Relaxed surfaces of NbS3 (P-1)

Miller indices refer to the conventional cell with roughly a = 5.0 Å, b = 6.7 Å, c = 9.1 Å, alpha = 90.0°, beta = 97.2°, gamma = 90.0°. A slab's termination, or an adsorbate's site, needn't be the most stable one. Unless it was free, the lattice is the bulk crystal's, which may come from another functional.

A (001) slab (8 Nb and 24 S atoms), relaxed in r2SCAN+D4:
32
Lattice="5.0009 0 0 0.0024 6.7565 0 0 0 30.2034" pbc="T T F"
S 2.172 4.267 7.412
S 4.183 4.266 7.402
S 2.18 0.835 7.654
S 4.189 0.834 7.663
Nb 3.182 2.722 9.1
Nb 3.184 5.747 9.176
S 0.682 2.608 9.939
S 0.684 5.854 10.113
S 3.182 0.907 10.911
S 3.185 4.157 11.088
Nb 0.681 1.014 11.846
Nb 0.685 4.041 11.928
S 1.691 5.933 13.362
S 4.684 5.929 13.373
S 1.713 2.489 13.588
S 4.705 2.493 13.639
S 0.993 4.299 16.615
S 3.003 4.295 16.564
S 1.015 0.856 16.841
S 3.023 0.86 16.83
Nb 2.022 2.747 18.275
Nb 2.026 5.775 18.357
S 4.523 2.632 19.116
S 4.526 5.881 19.292
S 2.023 0.934 20.091
S 2.024 4.181 20.264
Nb 4.524 1.041 21.027
Nb 4.525 4.066 21.104
S 0.527 5.953 22.549
S 3.518 5.954 22.54
S 0.535 2.521 22.791
S 3.525 2.522 22.801

A (10-1) slab (12 Nb and 36 S atoms), relaxed in r2SCAN+D4:
48
Lattice="6.7565 0 0 0.0173 9.948 0 0 0 30.5321" pbc="T T F"
S 5.879 6.022 7.406
S 2.475 6.817 7.499
S 5.89 7.435 8.877
Nb 1.017 5.663 9.207
Nb 3.978 5.686 9.182
S 2.485 7.671 9.329
S 2.535 3.79 9.542
S 5.851 4.093 9.78
S 4.185 6.043 11.641
S 0.88 5.892 11.705
S 4.258 2.263 11.896
S 0.843 2.47 11.904
S 5.929 8.658 12.083
S 2.499 9.004 12.054
Nb 2.716 4.173 12.282
Nb 5.747 4.228 12.317
Nb 1.017 7.688 13.622
Nb 4.042 7.767 13.6
S 4.226 2.873 13.816
S 0.846 3.193 13.783
S 5.935 9.492 13.914
S 2.488 9.682 13.947
S 2.611 5.897 14.311
S 5.858 6.072 14.28
S 4.166 7.924 16.221
S 0.919 7.749 16.252
S 4.289 4.139 16.585
S 0.843 4.329 16.618
S 5.914 0.681 16.749
S 2.534 1.001 16.716
Nb 2.735 6.055 16.932
Nb 5.761 6.134 16.91
Nb 1.031 9.593 18.216
Nb 4.062 9.648 18.25
S 0.848 5.164 18.449
S 4.279 4.818 18.478
S 5.917 1.404 18.628
S 2.502 1.611 18.636
S 5.897 7.93 18.827
S 2.592 7.778 18.891
S 0.926 9.729 20.752
S 4.226 0.083 20.99
S 4.293 6.15 21.203
Nb 2.799 8.135 21.35
Nb 5.761 8.158 21.325
S 0.888 6.386 21.655
S 4.302 7.004 23.033
S 0.898 7.799 23.126

A (101) slab (12 Nb and 36 S atoms), relaxed in r2SCAN+D4:
48
Lattice="6.7565 0 0 0.0138 11.0424 0 0 0 26.1476" pbc="T T F"
S 4.257 0.21 7.324
S 2.545 3.014 7.333
S 0.853 0.308 7.506
S 5.86 2.994 7.7
S 5.889 6.055 8.082
Nb 1.026 4.328 8.704
Nb 3.987 4.364 8.713
S 2.483 6.393 8.757
S 4.245 9.972 8.882
Nb 2.721 0.93 9.141
S 0.863 10.183 9.148
Nb 5.75 0.936 9.199
S 5.904 5.516 10.047
S 0.887 2.356 10.26
S 4.188 2.494 10.35
S 2.489 5.306 10.457
S 4.29 8.382 11.483
S 2.612 0.19 11.703
S 0.858 8.452 11.663
S 5.862 0.312 11.827
Nb 1.02 1.752 12.82
S 5.934 3.572 12.786
Nb 4.046 1.812 12.868
S 2.502 3.788 13.07
S 4.29 7.157 13.077
Nb 2.745 9.134 13.28
Nb 5.771 9.194 13.327
S 0.857 7.374 13.361
S 0.929 10.633 14.32
S 4.179 10.755 14.445
S 5.933 2.493 14.485
S 2.501 2.564 14.664
S 4.302 5.64 15.691
S 2.603 8.451 15.797
S 5.905 8.59 15.888
S 0.887 5.429 16.1
Nb 1.041 10.009 16.948
S 5.928 0.763 16.999
Nb 4.07 10.015 17.006
S 2.546 0.973 17.265
S 4.308 4.552 17.39
Nb 2.804 6.581 17.435
Nb 5.765 6.617 17.444
S 0.902 4.89 18.065
S 0.931 7.951 18.448
S 5.938 10.637 18.641
S 4.247 7.931 18.815
S 2.534 10.735 18.824

A (100) slab (12 Nb and 36 S atoms), relaxed in r2SCAN+D4:
48
Lattice="6.7565 0 0 0.0156 9.2434 0 0 0 28.4591" pbc="T T F"
S 5.88 6.893 7.02
S 2.476 7.508 7.479
S 2.538 3.856 7.717
S 5.852 4.001 8.063
Nb 1.019 5.643 8.361
Nb 3.979 5.679 8.355
S 4.251 1.351 8.975
S 5.896 7.319 9.013
S 0.848 1.526 9.087
S 2.479 7.308 9.487
Nb 2.716 2.808 10.275
Nb 5.747 2.838 10.324
S 0.881 4.582 10.636
S 4.185 4.746 10.657
S 4.229 0.908 10.94
S 0.844 1.202 11.073
S 5.931 6.797 12.352
S 2.5 7.108 12.498
S 2.611 3.287 12.895
S 5.859 3.454 12.954
Nb 1.018 5.182 13.194
Nb 4.044 5.261 13.215
S 4.287 0.637 13.984
S 0.841 0.79 14.106
S 5.937 6.589 14.353
S 2.49 6.743 14.475
Nb 2.734 2.119 15.245
Nb 5.76 2.197 15.265
S 0.918 3.926 15.506
S 4.166 4.092 15.564
S 4.278 0.271 15.962
S 0.847 0.583 16.108
S 5.933 6.177 17.386
S 2.548 6.471 17.519
S 2.592 2.633 17.802
S 5.896 2.797 17.823
Nb 1.031 4.541 18.135
Nb 4.061 4.572 18.184
S 4.298 0.072 18.972
S 0.882 0.06 19.446
S 5.929 5.853 19.372
S 2.526 6.029 19.484
Nb 2.798 1.7 20.104
Nb 5.759 1.736 20.098
S 0.926 3.379 20.397
S 4.239 3.523 20.742
S 4.317 9.115 20.98
S 0.897 0.486 21.439

A (10-3) slab (16 Nb and 48 S atoms), relaxed in r2SCAN+D4:
64
Lattice="6.7565 0 0 0.0209 16.6152 0 0 0 30.7351" pbc="T T F"
S 2.482 3.847 7.598
S 5.886 3.144 7.971
S 5.896 5.142 8.383
S 2.492 5.59 8.618
Nb 3.985 3.873 9.625
Nb 1.023 3.869 9.659
S 2.504 8.218 10.132
S 5.934 7.962 10.357
S 2.541 2.512 10.991
S 5.858 2.895 11.017
S 2.503 9.866 11.288
S 5.933 9.694 11.384
S 4.192 5.557 11.455
S 0.887 5.473 11.593
Nb 4.046 8.085 12.108
Nb 1.021 8.044 12.171
S 2.507 12.395 12.924
Nb 2.722 4.374 13.036
Nb 5.754 4.438 13.034
S 5.935 12.17 13.147
S 5.863 7.076 13.624
S 0.852 2.748 13.674
S 2.612 6.947 13.747
S 4.265 2.578 13.792
S 2.5 14.021 14.11
S 4.165 9.681 14.194
S 5.935 13.859 14.237
S 0.916 9.581 14.336
S 0.854 4.396 14.829
Nb 4.048 12.228 14.897
S 4.232 4.163 15.035
Nb 1.023 12.177 14.956
S 2.526 0.007 15.7
Nb 2.732 8.558 15.838
Nb 5.756 8.608 15.779
S 5.926 16.389 15.907
S 5.863 11.204 16.399
S 0.844 6.926 16.498
S 2.614 11.104 16.541
S 4.279 6.765 16.625
S 2.493 1.592 16.943
S 4.167 13.838 16.988
S 5.906 1.422 17.061
S 0.917 13.709 17.111
S 0.844 8.615 17.589
Nb 1.025 16.347 17.701
Nb 4.057 16.411 17.699
S 4.273 8.39 17.811
Nb 2.733 12.7 18.627
Nb 5.758 12.742 18.564
S 5.893 15.312 19.142
S 2.587 15.228 19.281
S 4.276 10.919 19.447
S 0.847 11.091 19.351
S 0.9 1.275 19.719
S 4.217 1.658 19.744
S 0.845 12.823 20.378
S 4.276 12.567 20.603
Nb 2.773 0.297 21.11
Nb 5.735 0.301 21.076
S 4.287 15.195 22.117
S 0.883 15.643 22.352
S 0.872 1.025 22.764
S 4.276 0.323 23.137
